Relaxed point defects in Ga4SeS3 (R3m)

Each is one defect in a periodic cell, named by the atoms that it adds and removes. Nearby atoms may have rearranged, and its site needn't be the most stable one. Unless it was free, the lattice is the bulk crystal's, which may come from another functional.

One interstitial S atom (Ga32S25Se8, charge -2), loosely relaxed in r2SCAN+rVV10:
65
Lattice="-7.2457 -4.1833 7.8497 0 8.3667 7.8497 -7.2457 4.1833 -7.8497" pbc="T T T"
Ga -7.281 4.159 -6.701
S -5.479 3.071 -5.689
S -7.31 6.275 -5.709
S -9.088 3.114 -5.626
S -5.806 5.006 -2.787
Se -10.925 2.028 -2.478
Se -3.662 2.133 -2.423
Se -7.217 8.28 -2.406
S -7.308 2.024 -2.324
S -9.163 5.191 -2.347
Ga -5.559 3.299 -1.36
Ga -7.185 6.045 -1.358
Ga -9.083 3.12 -1.306
S -4.455 6.006 -0.252
Ga -10.891 -0.09 1.147
Ga -3.648 -0.044 1.147
Ga -9.117 3.118 1.13
Ga -12.758 3.189 1.135
Ga -5.569 3.211 1.104
Ga -1.839 3.211 1.101
Ga -7.26 6.091 1.102
Ga -5.371 9.342 1.111
Ga -9.101 9.409 1.143
Ga -7.317 -0.051 1.16
Ga -10.963 6.231 1.155
Ga -3.817 6.217 1.824
S -5.464 -1.057 2.21
S -7.326 2.047 2.174
S -12.768 5.233 2.216
S -9.157 5.188 2.191
S -10.881 8.337 2.204
Se -7.254 8.278 2.247
S -9.099 -1.08 2.251
Se -10.95 2.048 2.32
Se -3.681 2.114 2.262
S -1.804 5.187 2.354
S -3.636 8.451 2.412
S -5.698 5.059 2.571
S -8.936 1.046 5.345
S -10.772 4.314 5.334
S -5.348 0.992 5.38
Se -7.204 4.198 5.444
S -9.043 7.392 5.415
S -7.277 -2.113 5.535
S -3.6 4.168 5.524
S -12.704 7.268 5.535
S -5.437 7.334 5.53
S -1.823 7.299 5.517
Ga -5.482 -1.025 6.547
Ga -9.056 -0.905 6.521
Ga -7.148 1.958 6.471
Ga -12.532 5.117 6.535
Ga -9.098 5.35 6.522
Ga -3.654 2.05 6.565
Ga -1.8 5.212 6.569
Ga -5.366 5.259 6.577
Ga -10.873 8.276 6.557
Ga -7.29 8.358 6.575
Ga -3.623 8.366 6.568
Ga -9.764 2.721 6.965
Ga -7.417 2.064 8.875
Ga -9.14 5.182 8.947
Ga -5.397 5.242 8.993
Se -7.259 4.159 10.116
Ga -7.251 4.158 14.418

One interstitial S atom (Ga32S25Se8, charge -4), loosely relaxed in r2SCAN+rVV10:
65
Lattice="-7.2457 -4.1833 7.8497 0 8.3667 7.8497 -7.2457 4.1833 -7.8497" pbc="T T T"
Ga -7.297 4.176 -6.677
S -5.448 3.116 -5.721
S -9.117 3.183 -5.605
S -5.67 4.928 -2.993
Se -10.926 1.994 -2.473
Se -3.578 2.026 -2.491
S -9.173 5.161 -2.437
Se -7.175 8.101 -2.401
S -7.307 2.019 -2.31
Ga -5.493 3.292 -1.48
Ga -9.056 3.16 -1.305
Ga -7.061 5.715 -1.302
S -4.498 6.037 -0.346
Ga -5.685 3.441 0.947
Ga -7.653 6.455 1.031
Ga -10.879 -0.035 1.129
Ga -7.296 -0.004 1.145
Ga -12.78 3.201 1.142
Ga -9.105 3.193 1.114
Ga -1.889 3.218 1.072
Ga -3.645 0.028 1.155
Ga -10.965 6.211 1.185
Ga -5.461 9.346 1.177
Ga -8.98 9.357 1.258
Ga -3.924 6.241 1.762
S -7.303 2.105 2.109
S -0.103 2.124 2.133
S -9.086 -1.036 2.232
S -5.458 -1.022 2.208
Se -3.766 2.207 2.203
S -10.886 8.341 2.205
Se -10.954 2.082 2.31
S -9.25 5.156 2.315
S -1.874 5.214 2.297
S -3.624 8.458 2.366
S -5.826 5.206 2.482
Se -7.199 8.516 2.646
S -8.907 1.017 5.318
S -5.317 0.972 5.397
Se -7.161 4.178 5.437
S -10.769 4.326 5.353
S -9.029 7.363 5.432
S -7.253 -2.154 5.542
S -5.408 7.315 5.54
S -3.548 4.145 5.614
S -12.707 7.193 5.597
S -1.78 7.177 5.594
Ga -9.048 -0.947 6.49
Ga -7.122 1.93 6.461
Ga -9.067 5.311 6.524
Ga -5.468 -1.048 6.553
Ga -3.57 2.008 6.605
Ga -12.589 4.98 6.597
Ga -5.334 5.247 6.594
Ga -10.874 8.252 6.556
Ga -3.566 8.311 6.584
Ga -7.27 8.351 6.571
Ga -1.661 5.024 6.698
Ga -9.762 2.686 6.926
Ga -7.463 2.075 8.849
Ga -9.14 5.224 8.945
Ga -5.386 5.269 9.006
S -5.595 1.061 10.065
Se -7.267 4.171 10.104
Ga -7.246 4.111 14.45

One interstitial S atom (Ga32S25Se8, charge +3, atomic moments summing to 0.6 μB), loosely relaxed in r2SCAN+rVV10:
65
Lattice="-7.2457 -4.1833 7.8497 0 8.3667 7.8497 -7.2457 4.1833 -7.8497" pbc="T T T"
Ga -7.208 4.39 -6.699
S -9.035 3.177 -5.663
S -5.537 3.141 -5.522
S -7.397 6.224 -5.167
Se -10.638 2.307 -2.944
Se -3.614 2.111 -2.374
Se -7.242 8.356 -2.392
S -7.225 2.121 -2.252
S -9.042 5.186 -2.154
S -5.422 5.228 -2.222
Ga -9.054 3.064 -1.162
Ga -5.449 3.165 -1.154
Ga -7.216 6.235 -1.145
S -12.349 1.746 0.152
Ga -7.25 0.05 1.138
Ga -3.634 -0.018 1.209
Ga -9.004 9.469 1.231
Ga -9.075 3.096 1.312
Ga -5.455 3.168 1.271
Ga -10.846 6.156 1.271
Ga -7.22 6.249 1.283
Ga -3.664 6.267 1.308
Ga -5.413 9.434 1.255
Ga -1.762 3.098 1.373
Ga -11.028 0.217 1.777
Ga -12.7 3.011 2.045
S -9.131 -0.973 2.128
S -5.484 -1.018 2.271
S -7.24 2.061 2.285
S -9.035 5.197 2.325
S -10.868 8.314 2.327
S -3.647 8.386 2.341
S -12.689 5.248 2.407
S -5.448 5.219 2.374
S -1.86 5.202 2.374
Se -3.659 2.054 2.472
Se -7.24 8.383 2.474
Se -10.652 2.196 3.02
Ga -10.773 8.298 4.77
S -7.403 -1.942 5.215
S -8.909 7.204 5.419
S -1.979 7.192 5.446
Se -7.234 4.089 5.497
S -3.642 4.111 5.639
S -10.888 4.162 5.632
S -5.422 7.274 5.584
S -9.055 0.988 5.735
S -5.433 0.96 5.733
S -12.636 7.439 5.778
Ga -5.393 -1.3 6.044
Ga -9.086 5.195 6.621
Ga -7.213 8.39 6.57
Ga -3.65 8.358 6.635
Ga -7.259 2.009 6.748
Ga -3.599 2.045 6.706
Ga -10.882 2.064 6.731
Ga -12.669 5.19 6.676
Ga -5.415 5.21 6.654
Ga -1.842 5.18 6.65
Ga -9.028 -1.105 6.764
Ga -9.211 5.269 9.05
Ga -5.421 5.302 9.104
Ga -7.304 1.955 9.158
Se -7.29 4.175 10.286
Ga -7.343 4.161 12.877

One interstitial S atom (Ga32S25Se8, charge -1, atomic moments summing to 0.6 μB), relaxed in r2SCAN+rVV10:
65
Lattice="-7.2457 -4.1833 7.8497 0 8.3667 7.8497 -7.2457 4.1833 -7.8497" pbc="T T T"
Ga -7.279 4.153 -6.691
S -5.47 3.071 -5.677
S -7.316 6.267 -5.688
S -9.084 3.115 -5.619
S -5.777 5.029 -2.765
Se -10.932 2.047 -2.495
Se -3.668 2.122 -2.425
S -9.167 5.191 -2.359
Se -7.238 8.288 -2.403
S -7.324 2.025 -2.342
Ga -5.572 3.284 -1.372
Ga -7.204 6.051 -1.366
Ga -9.091 3.122 -1.309
S -4.372 5.937 -0.217
Ga -10.908 -0.061 1.145
Ga -12.749 3.133 1.144
Ga -9.098 3.115 1.125
Ga -5.551 3.216 1.096
Ga -1.84 3.21 1.124
Ga -7.244 6.105 1.1
Ga -10.912 6.254 1.15
Ga -5.372 9.347 1.126
Ga -7.279 -0.027 1.152
Ga -3.643 -0.045 1.153
Ga -9.102 9.411 1.152
Ga -3.74 6.227 1.856
S -9.091 -1.064 2.211
S -5.458 -1.052 2.225
S -7.304 2.061 2.179
S -12.721 5.207 2.207
S -9.127 5.186 2.188
S -10.885 8.343 2.218
Se -10.926 2.055 2.346
Se -3.684 2.113 2.273
Se -7.248 8.282 2.257
S -1.755 5.187 2.379
S -3.623 8.453 2.413
S -5.655 5.087 2.554
S -10.826 4.39 5.238
S -8.879 0.986 5.261
Se -7.214 4.197 5.425
S -7.294 -2.113 5.545
S -5.408 1.022 5.486
S -3.617 4.172 5.524
S -12.715 7.279 5.534
S -5.443 7.331 5.521
S -1.831 7.3 5.521
S -9.057 7.353 5.495
Ga -9.079 -0.939 6.542
Ga -7.217 2.02 6.542
Ga -10.016 2.604 6.454
Ga -12.586 5.151 6.544
Ga -9.098 5.288 6.55
Ga -5.491 -1.046 6.562
Ga -3.641 2.064 6.573
Ga -1.825 5.219 6.581
Ga -5.374 5.267 6.584
Ga -10.898 8.311 6.564
Ga -7.274 8.369 6.579
Ga -3.634 8.354 6.577
Ga -7.303 2.027 8.975
Ga -9.132 5.213 8.991
Ga -5.4 5.249 9.003
Se -7.26 4.162 10.145
Ga -7.267 4.158 14.429

Ga in place of one Se atom (Ga33S24Se7, charge +1), relaxed in r2SCAN+rVV10:
64
Lattice="-7.2457 -4.1833 7.8497 0 8.3667 7.8497 -7.2457 4.1833 -7.8497" pbc="T T T"
Ga -7.248 4.161 -6.479
S -9.117 3.133 -5.518
S -5.389 3.128 -5.51
S -7.252 6.283 -5.51
Se -10.879 2.112 -2.433
Se -3.633 2.11 -2.425
Se -7.253 8.417 -2.358
S -7.261 2.146 -2.296
S -9.06 5.267 -2.305
S -5.453 5.263 -2.309
Ga -9.045 3.198 -1.233
Ga -5.475 3.196 -1.234
Ga -7.255 6.252 -1.212
Ga -7.258 0.06 1.185
Ga -12.72 3.091 1.208
Ga -1.784 3.086 1.208
Ga -9.046 3.196 1.2
Ga -5.457 3.202 1.199
Ga -10.891 6.32 1.175
Ga -7.257 6.276 1.222
Ga -3.618 6.323 1.167
Ga -10.83 -0.051 1.251
Ga -3.688 -0.048 1.259
Ga -9.2 9.421 1.294
Ga -5.307 9.422 1.291
S -8.994 -1.08 2.241
S -5.525 -1.082 2.242
S -7.25 2.142 2.247
S -12.744 5.255 2.168
S -1.766 5.254 2.158
S -9.098 5.276 2.259
S -5.411 5.283 2.257
Se -10.858 2.104 2.423
Se -3.651 2.109 2.427
Se -7.252 8.385 2.427
Se -7.252 4.263 5.216
S -9.074 1.039 5.547
S -5.434 1.038 5.542
S -9.071 7.366 5.534
S -5.445 7.367 5.54
S -7.254 -2.142 5.579
S -10.871 4.22 5.554
S -3.634 4.217 5.56
S -12.708 7.344 5.709
S -1.806 7.345 5.72
Ga -7.252 2.189 6.379
Ga -9.037 -1.038 6.621
Ga -5.47 -1.035 6.62
Ga -10.89 2.121 6.587
Ga -3.625 2.119 6.594
Ga -9.038 5.272 6.577
Ga -5.466 5.271 6.583
Ga -7.261 8.418 6.597
Ga -12.622 5.215 6.709
Ga -1.882 5.211 6.713
Ga -10.808 8.399 6.665
Ga -3.71 8.396 6.675
Ga -7.25 2.05 8.828
Ga -8.664 5.203 9.007
Ga -5.844 5.197 9.013
S -10.618 4.2 10.066
S -3.889 4.2 10.072
Ga -7.284 3.076 11.501
Ga -7.251 4.238 14.661

Ga in place of one Se atom (Ga33S24Se7, charge +3), relaxed in r2SCAN+rVV10:
64
Lattice="-7.2457 -4.1833 7.8497 0 8.3667 7.8497 -7.2457 4.1833 -7.8497" pbc="T T T"
Ga -7.245 4.18 -6.637
S -9.049 3.141 -5.563
S -5.442 3.143 -5.56
S -7.244 6.261 -5.567
Se -10.876 2.09 -2.473
Se -3.614 2.091 -2.475
Se -7.245 8.377 -2.462
S -7.246 2.082 -2.295
S -9.072 5.245 -2.306
S -5.415 5.244 -2.306
Ga -9.046 3.158 -1.284
Ga -5.443 3.156 -1.286
Ga -7.244 6.259 -1.277
Ga -9.078 3.135 1.142
Ga -5.413 3.132 1.138
Ga -7.25 6.295 1.146
Ga -10.899 -0.019 1.219
Ga -3.591 -0.021 1.214
Ga -12.711 3.126 1.223
Ga -1.778 3.123 1.224
Ga -9.066 9.45 1.215
Ga -5.427 9.45 1.222
Ga -7.249 -0.023 1.26
Ga -10.89 6.283 1.259
Ga -3.591 6.294 1.262
S -9.073 -1.018 2.312
S -5.423 -1.024 2.298
S -7.245 2.169 2.263
S -12.659 5.201 2.318
S -9 5.193 2.272
S -5.488 5.196 2.261
S -1.832 5.197 2.322
S -10.848 8.363 2.298
S -3.652 8.365 2.316
Se -10.856 2.096 2.428
Se -3.638 2.094 2.425
Se -7.248 8.355 2.423
Ga -7.207 4.17 4.153
S -1.816 7.317 5.549
S -7.247 -2.085 5.565
S -9.022 1.098 5.616
S -5.466 1.095 5.613
S -10.799 4.184 5.61
S -3.69 4.183 5.612
S -12.679 7.315 5.554
S -9.029 7.277 5.615
S -5.464 7.28 5.613
Ga -9.037 -1.066 6.634
Ga -5.456 -1.069 6.633
Ga -12.682 5.263 6.634
Ga -1.809 5.266 6.629
Ga -10.905 8.36 6.627
Ga -3.589 8.361 6.625
Ga -10.89 2.08 6.662
Ga -3.599 2.077 6.66
Ga -7.246 8.405 6.659
Ga -7.242 1.841 6.846
Ga -9.228 5.336 6.809
Ga -5.282 5.328 6.796
Ga -5.444 5.223 9.243
Ga -7.248 2.088 9.28
Ga -9.061 5.23 9.256
Se -7.249 4.186 10.44
Ga -7.248 4.181 14.474

Ga in place of one Se atom (Ga33S24Se7, charge -1), relaxed in r2SCAN+rVV10:
64
Lattice="-7.2457 -4.1833 7.8497 0 8.3667 7.8497 -7.2457 4.1833 -7.8497" pbc="T T T"
Ga -7.249 4.182 -6.689
S -9.051 3.14 -5.638
S -5.445 3.14 -5.641
S -7.248 6.265 -5.646
Se -10.863 2.099 -2.459
Se -3.635 2.098 -2.459
Se -7.249 8.349 -2.461
S -7.247 2.086 -2.265
S -9.058 5.224 -2.27
S -5.438 5.224 -2.27
Ga -9.041 3.146 -1.218
Ga -5.455 3.147 -1.216
Ga -7.248 6.254 -1.217
Ga -10.87 -0.005 1.168
Ga -7.246 -0.015 1.232
Ga -3.622 -0.006 1.166
Ga -12.693 3.146 1.163
Ga -9.041 3.14 1.211
Ga -5.454 3.14 1.213
Ga -1.802 3.146 1.161
Ga -10.874 6.274 1.232
Ga -7.247 6.254 1.216
Ga -3.618 6.274 1.231
Ga -9.06 9.415 1.171
Ga -5.434 9.414 1.172
S -9.111 -0.939 2.303
S -5.382 -0.94 2.303
S -7.248 2.095 2.26
S -12.617 5.134 2.3
S -1.878 5.133 2.3
S -9.046 5.214 2.26
S -5.447 5.214 2.261
S -10.749 8.345 2.307
S -3.747 8.344 2.308
Se -10.888 2.085 2.389
Se -3.606 2.084 2.387
Se -7.248 8.377 2.403
S -7.248 -2.096 5.513
S -12.684 7.319 5.518
S -1.813 7.319 5.517
S -9.052 1.074 5.568
S -5.445 1.074 5.569
S -10.856 4.179 5.577
Se -7.249 4.188 5.63
S -3.641 4.176 5.573
S -9.048 7.3 5.578
S -5.452 7.301 5.573
Ga -9.039 -1.012 6.578
Ga -5.459 -1.012 6.581
Ga -10.864 2.096 6.636
Ga -3.631 2.096 6.637
Ga -12.658 5.233 6.589
Ga -1.842 5.233 6.588
Ga -10.861 8.341 6.587
Ga -3.638 8.338 6.584
Ga -7.249 8.353 6.639
Ga -7.248 2.012 6.777
Ga -9.14 5.272 6.78
Ga -5.355 5.273 6.775
Ga -7.247 1.992 9.241
Ga -9.172 5.287 9.24
Ga -5.322 5.287 9.235
Ga -7.246 4.202 9.978
Ga -7.249 4.184 14.43

Ga in place of one Se atom (Ga33S24Se7, charge -3), loosely relaxed in r2SCAN+rVV10:
64
Lattice="-7.2457 -4.1833 7.8497 0 8.3667 7.8497 -7.2457 4.1833 -7.8497" pbc="T T T"
Ga -7.252 4.187 -6.599
S -7.258 6.281 -5.551
S -9.062 3.128 -5.548
S -5.444 3.125 -5.545
Se -10.889 2.076 -2.352
Se -3.624 2.079 -2.358
Se -7.254 8.366 -2.377
S -7.255 2.076 -2.215
S -9.047 5.207 -2.23
S -5.458 5.203 -2.235
Ga -9.047 3.136 -1.182
Ga -5.463 3.137 -1.181
Ga -7.249 6.247 -1.189
Ga -7.254 -0.063 1.193
Ga -3.657 -0.053 1.246
Ga -9.035 3.139 1.246
Ga -5.463 3.14 1.248
Ga -12.714 3.194 1.246
Ga -1.8 3.193 1.245
Ga -7.251 6.237 1.246
Ga -10.9 6.282 1.19
Ga -3.608 6.28 1.198
Ga -9.106 9.401 1.249
Ga -5.402 9.401 1.249
Ga -10.85 -0.05 1.252
S -9.054 -1.06 2.305
S -5.455 -1.065 2.298
S -7.25 2.036 2.257
S -9.083 5.228 2.272
S -5.425 5.225 2.282
S -12.679 5.253 2.297
S -1.822 5.253 2.293
S -10.879 8.343 2.289
S -3.629 8.344 2.289
Se -10.881 2.088 2.44
Se -3.624 2.079 2.442
Se -7.254 8.352 2.454
Ga -7.264 4.215 4.708
S -7.254 -2.08 5.642
S -9.086 1.018 5.586
S -5.427 1.021 5.58
S -10.938 4.167 5.585
S -3.576 4.173 5.583
S -12.689 7.32 5.644
S -9.091 7.325 5.586
S -5.419 7.328 5.589
S -1.818 7.316 5.642
Ga -7.256 2.475 6.44
Ga -8.798 5.043 6.461
Ga -5.723 5.045 6.455
Ga -10.846 2.101 6.608
Ga -3.667 2.105 6.601
Ga -7.258 8.287 6.61
Ga -9.047 -0.976 6.671
Ga -5.465 -0.97 6.671
Ga -12.637 5.221 6.673
Ga -1.872 5.218 6.674
Ga -10.829 8.31 6.678
Ga -3.674 8.313 6.672
Ga -7.248 2.059 8.905
Ga -9.109 5.249 8.921
Ga -5.401 5.241 8.917
Se -7.255 4.184 10.197
Ga -7.254 4.197 14.518

Ga in place of one Se atom (Ga33S24Se7, charge +2, atomic moments summing to 0.6 μB), loosely relaxed in r2SCAN+rVV10:
64
Lattice="-7.2457 -4.1833 7.8497 0 8.3667 7.8497 -7.2457 4.1833 -7.8497" pbc="T T T"
Ga -7.246 4.178 -6.638
S -9.054 3.14 -5.569
S -5.438 3.14 -5.57
S -7.247 6.264 -5.579
Se -10.888 2.077 -2.455
Se -3.606 2.076 -2.455
Se -7.248 8.392 -2.449
S -7.248 2.07 -2.305
S -9.078 5.24 -2.313
S -5.414 5.24 -2.315
Ga -9.049 3.148 -1.293
Ga -5.445 3.148 -1.295
Ga -7.246 6.261 -1.295
Ga -9.073 3.132 1.137
Ga -5.414 3.131 1.133
Ga -7.246 6.293 1.132
Ga -10.879 -0.025 1.223
Ga -7.246 -0.023 1.236
Ga -3.611 -0.026 1.222
Ga -12.71 3.141 1.219
Ga -1.782 3.14 1.217
Ga -10.896 6.291 1.23
Ga -3.587 6.295 1.225
Ga -9.085 9.439 1.221
Ga -5.406 9.438 1.22
S -7.243 2.144 2.232
S -9.021 5.207 2.233
S -5.464 5.21 2.225
S -9.059 -1.012 2.322
S -5.432 -1.014 2.32
S -12.654 5.209 2.316
S -1.835 5.208 2.313
S -10.848 8.35 2.318
S -3.643 8.35 2.317
Se -10.857 2.099 2.422
Se -3.633 2.098 2.421
Se -7.246 8.355 2.41
Ga -7.222 4.239 4.089
S -7.245 -2.081 5.573
S -8.981 1.141 5.645
S -5.51 1.141 5.647
S -10.732 4.198 5.64
S -3.764 4.195 5.646
S -12.67 7.313 5.563
S -1.822 7.311 5.561
S -9.011 7.21 5.65
S -5.485 7.204 5.656
Ga -9.019 -1.023 6.629
Ga -5.472 -1.022 6.631
Ga -10.872 2.09 6.629
Ga -3.619 2.087 6.633
Ga -12.633 5.257 6.63
Ga -1.863 5.256 6.631
Ga -10.87 8.319 6.632
Ga -3.623 8.315 6.63
Ga -7.247 8.374 6.635
Ga -7.245 2.182 6.826
Ga -8.948 5.171 6.813
Ga -5.56 5.158 6.815
Ga -7.244 2.117 9.288
Ga -9.037 5.224 9.277
Ga -5.455 5.222 9.277
Se -7.247 4.184 10.522
Ga -7.247 4.181 14.473

Ga in place of one Se atom (Ga33S24Se7, charge -2, atomic moments summing to 0.5 μB), loosely relaxed in r2SCAN+rVV10:
64
Lattice="-7.2457 -4.1833 7.8497 0 8.3667 7.8497 -7.2457 4.1833 -7.8497" pbc="T T T"
Ga -7.247 4.187 -6.72
S -9.048 3.144 -5.66
S -5.447 3.144 -5.66
S -7.248 6.268 -5.67
Se -10.864 2.093 -2.468
Se -3.633 2.094 -2.468
Se -7.249 8.356 -2.477
S -7.249 2.077 -2.276
S -9.058 5.227 -2.281
S -5.438 5.229 -2.28
Ga -9.042 3.145 -1.235
Ga -5.456 3.146 -1.236
Ga -7.249 6.262 -1.23
Ga -10.853 -0.024 1.155
Ga -7.247 -0.019 1.225
Ga -3.641 -0.025 1.153
Ga -9.036 3.137 1.194
Ga -5.458 3.138 1.193
Ga -12.696 3.177 1.153
Ga -1.798 3.176 1.152
Ga -10.867 6.268 1.223
Ga -7.248 6.255 1.204
Ga -3.625 6.268 1.224
Ga -9.072 9.413 1.157
Ga -5.423 9.412 1.158
S -7.247 2.098 2.246
S -9.038 5.205 2.248
S -5.457 5.205 2.248
S -9.099 -0.962 2.272
S -5.396 -0.962 2.27
S -12.62 5.16 2.273
S -1.874 5.159 2.273
S -10.76 8.34 2.263
S -3.735 8.34 2.264
Se -10.887 2.083 2.36
Se -3.608 2.083 2.358
Se -7.248 8.378 2.392
S -7.247 -2.07 5.512
S -12.679 7.316 5.511
S -1.82 7.314 5.507
S -9.049 1.084 5.567
S -5.447 1.083 5.568
S -10.845 4.179 5.584
Se -7.248 4.186 5.56
S -3.652 4.177 5.58
S -9.042 7.288 5.574
S -5.456 7.288 5.571
Ga -9.039 -0.997 6.576
Ga -5.455 -0.997 6.578
Ga -10.861 2.096 6.635
Ga -3.633 2.096 6.635
Ga -12.649 5.232 6.581
Ga -1.85 5.232 6.58
Ga -10.851 8.327 6.58
Ga -7.248 8.343 6.636
Ga -3.647 8.327 6.577
Ga -7.248 2.058 6.804
Ga -9.094 5.249 6.807
Ga -5.4 5.25 6.805
Ga -7.247 2.213 9.282
Ga -8.985 5.171 9.282
Ga -5.508 5.169 9.28
Ga -7.247 4.202 10.587
Ga -7.251 4.194 14.395

Ga in place of one S atom (Ga33S23Se8, charge +1), relaxed in r2SCAN+rVV10:
64
Lattice="-7.2457 -4.1833 7.8497 0 8.3667 7.8497 -7.2457 4.1833 -7.8497" pbc="T T T"
Ga -7.234 4.064 -6.677
S -9.056 3.084 -5.581
S -5.404 3.115 -5.613
S -7.189 6.11 -5.586
Se -10.891 2.13 -2.471
Se -3.59 2.105 -2.38
Se -7.277 8.377 -2.436
S -7.234 2.13 -2.317
S -9.057 5.231 -2.276
S -5.391 5.253 -2.251
Ga -9.041 3.135 -1.238
Ga -5.459 3.16 -1.214
Ga -7.232 6.215 -1.22
Ga -3.627 -0.15 1.159
Ga -10.876 0.038 1.187
Ga -7.243 0.058 1.172
Ga -12.74 3.165 1.222
Ga -9.039 3.165 1.195
Ga -5.422 3.168 1.209
Ga -7.163 6.25 1.229
Ga -10.953 6.283 1.214
Ga -3.238 6.409 1.25
Ga -5.404 9.425 1.173
Ga -9.084 9.369 1.265
Ga -1.781 2.954 1.352
S -5.468 -1.081 2.208
S -9.066 5.249 2.229
S -5.212 5.261 2.217
S -9.054 -0.946 2.254
S -7.235 2.136 2.253
S -10.913 8.351 2.268
S -3.602 8.472 2.258
Se -3.695 1.918 2.407
Se -10.882 2.143 2.42
Se -7.208 8.355 2.422
Ga -1.893 4.7 3.204
Se -7.266 4.203 5.386
S -3.562 4.208 5.509
S -12.665 7.338 5.52
S -5.442 7.34 5.515
S -1.812 7.26 5.508
S -9.063 7.375 5.528
S -7.281 -2.085 5.645
S -9.064 1.015 5.555
S -5.478 1.062 5.604
S -10.845 4.212 5.554
Ga -5.454 -1.03 6.648
Ga -10.815 2.129 6.647
Ga -7.308 2.097 6.628
Ga -3.635 2.077 6.609
Ga -12.621 5.281 6.584
Ga -9.072 5.315 6.61
Ga -5.426 5.269 6.551
Ga -3.622 8.314 6.579
Ga -10.868 8.392 6.598
Ga -7.25 8.41 6.584
Ga -9.04 -0.984 6.709
Ga -1.828 5.255 6.695
Ga -5.419 5.224 8.998
Ga -9.077 5.366 9.049
Ga -7.637 2.194 9.077
S -5.666 1.087 10.051
Se -7.263 4.277 10.258
Ga -7.241 4.145 14.436

Ga in place of one S atom (Ga33S23Se8, charge +3), loosely relaxed in r2SCAN+rVV10:
64
Lattice="-7.2457 -4.1833 7.8497 0 8.3667 7.8497 -7.2457 4.1833 -7.8497" pbc="T T T"
Ga -7.24 4.136 -6.618
S -5.419 3.15 -5.552
S -7.249 6.287 -5.61
S -9.053 3.17 -5.51
Se -10.86 2.087 -2.469
Se -3.627 2.07 -2.468
Se -7.282 8.4 -2.351
S -7.251 2.081 -2.311
S -9.068 5.219 -2.296
S -5.459 5.227 -2.322
Ga -5.479 3.139 -1.264
Ga -9.036 3.126 -1.238
Ga -7.274 6.19 -1.219
Ga -1.777 2.909 1.049
Ga -3.869 6.408 1.051
Ga -3.613 -0.058 1.238
Ga -10.847 -0.021 1.212
Ga -7.246 0.006 1.211
Ga -12.675 3.134 1.174
Ga -9.022 3.133 1.196
Ga -5.469 3.146 1.167
Ga -10.837 6.295 1.228
Ga -7.28 6.264 1.233
Ga -5.451 9.454 1.243
Ga -9.092 9.418 1.417
S -3.617 8.344 2.249
S -9.047 -1.051 2.281
S -5.437 -1.035 2.295
S -7.224 2.097 2.266
S -12.693 5.209 2.265
S -9.058 5.206 2.28
S -5.408 5.225 2.264
Se -10.866 2.096 2.415
Se -3.605 2.139 2.402
S -10.902 8.334 2.359
Se -7.217 8.343 2.49
Ga -1.761 5.463 3.676
Se -7.225 4.199 5.41
S -7.224 -2.11 5.545
S -5.428 1.047 5.546
S -9.058 1.057 5.46
S -12.653 7.33 5.544
S -9.051 7.326 5.539
S -10.876 4.214 5.552
S -3.555 4.225 5.603
S -1.802 7.233 5.637
S -5.435 7.311 5.569
Ga -9.026 -1.006 6.462
Ga -10.864 2.091 6.464
Ga -7.265 2.058 6.503
Ga -5.421 -1.039 6.595
Ga -3.613 2.068 6.622
Ga -12.621 5.305 6.645
Ga -9.069 5.272 6.603
Ga -5.412 5.263 6.643
Ga -10.836 8.361 6.62
Ga -7.26 8.373 6.619
Ga -3.67 8.351 6.631
Ga -1.835 5.207 6.86
Ga -7.081 2.139 8.959
Ga -9.081 5.273 9.032
Ga -5.367 5.254 9.094
Se -7.271 4.16 10.262
Ga -7.174 4.184 14.474

Ga in place of one S atom (Ga33S23Se8, charge -1), relaxed in r2SCAN+rVV10:
64
Lattice="-7.2457 -4.1833 7.8497 0 8.3667 7.8497 -7.2457 4.1833 -7.8497" pbc="T T T"
Ga -7.227 4.155 -6.683
S -9.061 3.13 -5.637
S -5.438 3.133 -5.609
S -7.162 6.136 -5.529
Se -7.251 8.374 -2.491
Se -10.877 2.097 -2.421
Se -3.598 2.147 -2.405
S -7.234 2.098 -2.271
S -9.051 5.216 -2.323
S -5.408 5.234 -2.251
Ga -7.244 6.248 -1.266
Ga -9.031 3.157 -1.23
Ga -5.446 3.164 -1.188
Ga -3.628 -0.031 1.148
Ga -10.864 -0.034 1.204
Ga -7.234 -0.01 1.2
Ga -9.027 3.158 1.2
Ga -5.444 3.157 1.249
Ga -7.27 6.244 1.166
Ga -10.826 6.27 1.167
Ga -9.083 9.437 1.153
Ga -5.419 9.458 1.167
Ga -12.706 3.155 1.263
Ga -1.771 3.038 1.448
Ga -3.723 6.331 1.446
S -5.413 -1.051 2.218
S -7.258 2.073 2.247
S -9.048 5.234 2.248
Ga -1.797 5.24 2.214
S -10.859 8.373 2.199
S -9.048 -1.031 2.261
S -12.512 5.222 2.328
S -5.58 5.216 2.325
S -3.69 8.498 2.313
Se -10.839 2.075 2.41
Se -7.261 8.376 2.354
Se -3.7 1.964 2.466
Se -7.272 4.149 5.437
S -3.624 4.181 5.52
S -12.667 7.331 5.533
S -5.442 7.329 5.527
S -1.811 7.327 5.502
S -7.258 -2.054 5.624
S -5.458 1.044 5.6
S -10.859 4.159 5.616
S -9.055 7.309 5.573
S -9.048 1.055 5.834
Ga -3.619 2.079 6.584
Ga -5.43 5.243 6.572
Ga -12.656 5.254 6.588
Ga -1.839 5.256 6.575
Ga -10.865 8.341 6.623
Ga -7.241 8.366 6.616
Ga -3.626 8.368 6.568
Ga -5.458 -1.02 6.674
Ga -9.078 5.235 6.661
Ga -9.038 -1.073 6.838
Ga -10.917 2.12 6.829
Ga -7.182 2.11 6.821
Ga -5.406 5.263 9
Ga -9.078 5.233 9.098
Ga -7.116 2.118 9.278
Se -7.172 4.32 10.312
Ga -7.239 4.194 14.434
